Relaxed crystal structures

DyB2C2 (P4/mbm), relaxed in r2SCAN:
{"group": "P4/mbm", "cell": {"a": 5.335, "c": 3.557}, "sites": [["Dy", "2a", 0, 0, 0], ["B", "4h", 0.1366, 0.6366, 0.5], ["C", "4h", 0.338, 0.838, 0.5]]}

LiAl2C2 (P-3m1), relaxed in PBE:
{"group": "P-3m1", "cell": {"a": 3.426, "c": 5.509}, "sites": [["Li", "1a", 0, 0, 0], ["Al", "2d", "1/3", "2/3", 0.6721], ["C", "2d", "1/3", "2/3", 0.2716]]}

LuBe2C2 (P-3m1), relaxed in r2SCAN:
{"group": "P-3m1", "cell": {"a": 3.244, "c": 5.46}, "sites": [["Lu", "1a", 0, 0, 0], ["Be", "2d", "1/3", "2/3", 0.6119], ["C", "2d", "1/3", "2/3", 0.2794]]}

Ba2BC2 (I4/mmm), relaxed in PBE:
{"group": "I4/mmm", "cell": {"a": 4.163, "c": 12.299}, "sites": [["B", "2a", 0, 0, 0], ["C", "4e", 0, 0, 0.119], ["Ba", "4e", 0, 0, 0.3549]]}

La2C2Te (C2/m), relaxed in r2SCAN:
{"group": "C2/m", "cell": {"a": 7.699, "b": 4.185, "c": 7.999, "beta": 112.9}, "sites": [["La", "4i", 0.7165, 0, 0.2028], ["C", "4i", 0.9407, 0, 0.0408], ["Te", "2d", 0, 0.5, 0.5]]}

Y2C2Te (C2/m), relaxed in r2SCAN:
{"group": "C2/m", "cell": {"a": 7.346, "b": 3.886, "c": 7.584, "beta": 112.92}, "sites": [["Y", "4i", 0.7156, 0, 0.1966], ["C", "4i", 0.9394, 0, 0.0456], ["Te", "2d", 0, 0.5, 0.5]]}

Ca2AuC2 (C2/m), relaxed in PBE:
{"group": "C2/m", "cell": {"a": 7.576, "b": 3.859, "c": 7.432, "beta": 111.2}, "sites": [["Ca", "4i", 0.7154, 0, 0.2191], ["C", "4i", 0.9469, 0, 0.0499], ["Au", "2d", 0, 0.5, 0.5]]}

Li2TaC2 (P-3m1), relaxed in PBE:
{"group": "P-3m1", "cell": {"a": 3.253, "c": 5.721}, "sites": [["Ta", "1a", 0, 0, 0], ["Li", "2d", "1/3", "2/3", 0.6308], ["C", "2d", "1/3", "2/3", 0.2065]]}

ScBe2C2 (P-3m1), relaxed in r2SCAN:
{"group": "P-3m1", "cell": {"a": 3.149, "c": 10.662}, "sites": [["C", "1a", 0, 0, 0], ["C", "1b", 0, 0, 0.5], ["C", "2d", "1/3", "2/3", 0.2703], ["Sc", "2d", "1/3", "2/3", 0.8669], ["Be", "2d", "1/3", "2/3", 0.4393], ["Be", "2c", 0, 0, 0.3202]]}

Y2C2As (C2/m), relaxed in r2SCAN:
{"group": "C2/m", "cell": {"a": 7.154, "b": 3.881, "c": 7.183, "beta": 113.75}, "sites": [["Y", "4i", 0.7287, 0, 0.2396], ["C", "4i", 0.9444, 0, 0.0518], ["As", "2d", 0, 0.5, 0.5]]}
